Relaxed surfaces of ZrNi4Ag (F-43m)

Miller indices refer to the conventional cell with roughly a = 6.8 Å. A slab's termination, or an adsorbate's site, needn't be the most stable one. Unless it was free, the lattice is the bulk crystal's, which may come from another functional.

A (111) slab (4 Ag, 16 Ni and 4 Zr atoms), relaxed in r2SCAN with the first 8 atoms held:
24
Lattice="4.7947 0 0 -2.3973 4.1523 0 0 0 29.1938" pbc="T T F"
Ni 2.397 1.384 11.896
Zr 0 2.768 12.394
Ni 1.192 0.688 13.864
Ni 3.602 0.688 13.864
Ni 2.397 2.775 13.864
Ag 0 2.768 15.33
Ni 0 0 15.811
Zr 2.397 1.384 16.308
Ag 2.397 1.384 7.542
Ni 0 2.768 7.953
Zr 0 0 8.57
Ni 2.397 0.005 9.935
Ni 1.203 2.074 9.935
Ni 3.592 2.074 9.935
Ag 0 0 11.429
Ni 0 1.388 17.786
Ni -1.195 3.458 17.786
Ni 1.195 3.458 17.786
Ag 2.397 1.384 19.22
Ni 0 2.768 19.726
Zr 0 0 20.242
Ni 2.397 0.005 21.621
Ni 1.203 2.074 21.621
Ni 3.591 2.074 21.621

A (100) slab (10 Ag, 40 Ni and 10 Zr atoms), relaxed in r2SCAN:
60
Lattice="6.7807 0 0 0 6.7807 0 0 0 31.9517" pbc="T T F"
Ag 5.086 1.695 7.601
Ni 2.595 0.948 8.398
Ni 0.795 2.442 8.398
Ni 5.833 4.186 8.398
Ni 4.338 5.985 8.398
Zr 3.34 3.44 9.285
Zr 0.05 6.731 9.285
Ni 0.84 4.23 9.986
Ni 2.55 5.941 9.986
Ni 4.233 0.843 10.054
Ni 5.938 2.548 10.054
Ag 1.695 1.695 10.923
Ag 5.086 5.086 10.923
Ni 5.941 0.84 11.735
Ni 4.23 2.55 11.735
Ni 2.539 4.241 11.725
Ni 0.852 5.93 11.725
Zr 3.391 0.001 12.607
Zr 6.78 3.389 12.607
Ni 0.845 0.839 13.429
Ni 2.545 2.551 13.429
Ni 4.23 4.235 13.427
Ni 5.941 5.936 13.427
Ag 5.086 1.695 14.286
Ag 1.695 5.086 14.286
Ni 2.549 0.845 15.133
Ni 0.841 2.546 15.133
Ni 5.935 4.232 15.13
Ni 4.236 5.939 15.13
Zr -0.001 0 15.976
Zr 3.391 3.39 15.976
Ni 4.236 0.842 16.821
Ni 5.935 2.548 16.821
Ni 0.841 4.235 16.818
Ni 2.549 5.936 16.818
Ag 1.695 1.695 17.665
Ag 5.086 5.086 17.666
Ni 5.941 0.845 18.524
Ni 4.23 2.545 18.524
Ni 2.545 4.23 18.522
Ni 0.845 5.941 18.522
Zr 6.78 3.392 19.344
Zr 3.391 6.779 19.344
Ni 0.852 0.851 20.227
Ni 2.539 2.539 20.227
Ni 4.23 4.23 20.217
Ni 5.941 5.941 20.217
Ag 5.086 1.695 21.029
Ag 1.695 5.086 21.029
Ni 5.938 4.233 21.898
Ni 4.233 5.938 21.898
Ni 2.55 0.84 21.966
Ni 0.84 2.55 21.966
Zr 0.05 0.05 22.667
Zr 3.34 3.34 22.667
Ni 4.338 0.795 23.554
Ni 5.833 2.595 23.554
Ni 0.795 4.339 23.554
Ni 2.595 5.832 23.554
Ag 5.086 5.086 24.351

A (311) slab (6 Ag, 24 Ni and 6 Zr atoms), relaxed in r2SCAN with the first 12 atoms held:
36
Lattice="4.7947 0 0 -2.3973 7.951 0 0 0 26.5014" pbc="T T F"
Ni 2.397 0.73 11.589
Zr 0 4.337 12.357
Ni 2.397 2.888 12.606
Ni -1.205 6.865 12.616
Ni 1.205 6.865 12.616
Ag 0 1.446 12.868
Ni 2.397 5.067 13.633
Zr 2.397 0.723 14.401
Ni 1.192 3.251 14.661
Ni 3.602 3.251 14.661
Ni 2.397 7.224 14.65
Ag 0 5.783 14.912
Ni 2.397 7.933 7.722
Zr 2.397 3.636 8.442
Ni 0 2.125 8.54
Ag 2.397 0.684 8.62
Ni -1.211 6.133 8.565
Ni 1.211 6.133 8.565
Ni 0 4.334 9.488
Zr 0 0.013 10.315
Ni 1.214 2.544 10.556
Ni 3.58 2.544 10.556
Ni 0 6.49 10.562
Ag 2.397 5.084 10.871
Ni 0 1.452 15.669
Zr 2.397 5.06 16.433
Ni 0 3.628 16.683
Ni -1.193 7.578 16.715
Ni 1.193 7.578 16.715
Ag 2.397 2.166 16.952
Ni 0 5.795 17.815
Zr 0 1.448 18.303
Ni 2.397 0.077 18.704
Ni 1.23 3.932 18.66
Ni 3.565 3.932 18.66
Ag 2.397 6.464 18.988

A (110) slab (5 Ag, 20 Ni and 5 Zr atoms), relaxed in r2SCAN:
30
Lattice="4.7947 0 0 0 6.7807 0 0 0 26.9992" pbc="T T F"
Ni 0 2.665 7.668
Ag 0 5.172 8.616
Ni 1.191 0.855 8.759
Ni 3.604 0.855 8.759
Zr 2.397 3.379 8.843
Ni 2.397 5.907 9.823
Ni 0 2.528 9.942
Ag 2.397 1.659 11.139
Ni 1.193 4.221 11.095
Ni 3.601 4.221 11.095
Zr 0 6.756 11.103
Ni 0 2.53 12.306
Ni 2.397 5.917 12.293
Ni 1.201 0.815 13.5
Ni 3.594 0.815 13.5
Zr 2.397 3.376 13.5
Ag 0 5.067 13.5
Ni 0 2.53 14.693
Ni 2.397 5.917 14.706
Ag 2.397 1.659 15.861
Ni 1.193 4.221 15.904
Ni 3.601 4.221 15.904
Zr 0 6.756 15.896
Ni 0 2.528 17.057
Ni 2.397 5.907 17.176
Ni 1.191 0.855 18.24
Ni 3.604 0.855 18.24
Zr 2.397 3.379 18.156
Ag 0 5.172 18.383
Ni 0 2.665 19.331

A (211) slab (8 Ag, 32 Ni and 8 Zr atoms), relaxed in r2SCAN with the first 18 atoms held:
48
Lattice="4.7947 0 0 0 11.7445 0 0 0 25.3916" pbc="T T F"
Ni 1.192 10.274 10.971
Ni 3.602 10.274 10.971
Ag 0 0.979 11.66
Ni 2.397 2.444 11.652
Zr 0 3.915 11.66
Ni 0 8.327 11.66
Ni 1.205 6.359 12.355
Ni 3.59 6.359 12.355
Zr 2.397 0 13.044
Ni 2.397 4.412 13.044
Ag 2.397 8.808 13.044
Ni 0 10.274 13.036
Ni 1.192 2.444 13.739
Ni 3.602 2.444 13.739
Ni 0 0.497 14.428
Ag 0 4.894 14.428
Ni 2.397 6.359 14.42
Zr 0 7.83 14.428
Ni 0 2.315 7.534
Ag 2.397 0.995 7.56
Zr 2.397 3.928 7.701
Ni 2.397 8.273 7.72
Ni 1.212 6.345 8.239
Ni 3.583 6.345 8.239
Ag 0 8.793 8.749
Ni 0 4.398 8.813
Ni 2.397 10.278 8.867
Zr 0 11.736 8.987
Ni 1.206 2.469 9.586
Ni 3.588 2.469 9.586
Ni 2.397 0.501 10.268
Ag 2.397 4.911 10.333
Ni 0 6.335 10.268
Zr 2.397 7.852 10.277
Ni 1.202 10.261 15.132
Ni 3.592 10.261 15.132
Ag 2.397 0.967 15.804
Ni 0 2.442 15.781
Zr 2.397 3.924 15.818
Ni 2.397 8.311 15.894
Ni 1.178 6.329 16.457
Ni 3.617 6.329 16.457
Zr 0 0.01 17.006
Ni 0 4.353 17.131
Ag 0 8.766 17.18
Ni 2.397 10.346 17.167
Ni 1.215 2.391 17.773
Ni 3.58 2.391 17.773

A (331) slab (7 Ag, 28 Ni and 7 Zr atoms), relaxed in r2SCAN with the first 18 atoms held:
42
Lattice="4.7947 0 0 2.3973 10.4497 0 0 0 26.6792" pbc="T T F"
Ag 2.397 2.75 11.202
Ni 2.397 7.156 11.401
Zr 4.795 1.1 11.591
Ni 4.795 3.853 12.167
Ni 3.59 9.07 12.175
Ni 6 9.07 12.175
Ag 4.795 6.6 12.757
Ni 2.397 0.556 12.957
Zr 2.397 4.95 13.146
Ni 1.205 2.471 13.731
Ni 3.59 2.471 13.731
Ni 2.397 7.703 13.722
Ag 0 0 14.313
Ni 4.795 4.406 14.512
Zr 4.795 8.8 14.702
Ni 2.397 1.103 15.278
Ni 3.602 6.321 15.286
Ni 5.987 6.321 15.286
Ni 4.795 2.91 7.615
Ag 4.795 5.543 8.147
Zr 2.397 3.861 8.609
Ni 1.189 1.4 9.1
Ni 3.606 1.4 9.1
Ni 2.397 6.633 9.051
Ag 2.397 9.394 9.582
Ni 4.795 3.304 9.87
Zr 4.795 7.723 10.127
Ni 3.601 5.233 10.612
Ni 5.989 5.233 10.612
Ni 4.795 10.434 10.552
Ag 2.397 3.838 15.819
Ni 2.397 8.258 16.133
Zr 4.795 2.183 16.275
Ni 4.795 4.957 16.797
Ni 3.604 10.177 16.81
Ni 5.986 10.177 16.81
Ni 2.397 1.711 17.548
Ag 4.795 7.818 17.486
Zr 2.397 6.041 17.666
Ni 1.204 3.629 18.306
Ni 3.591 3.629 18.306
Ni 4.795 5.593 18.985
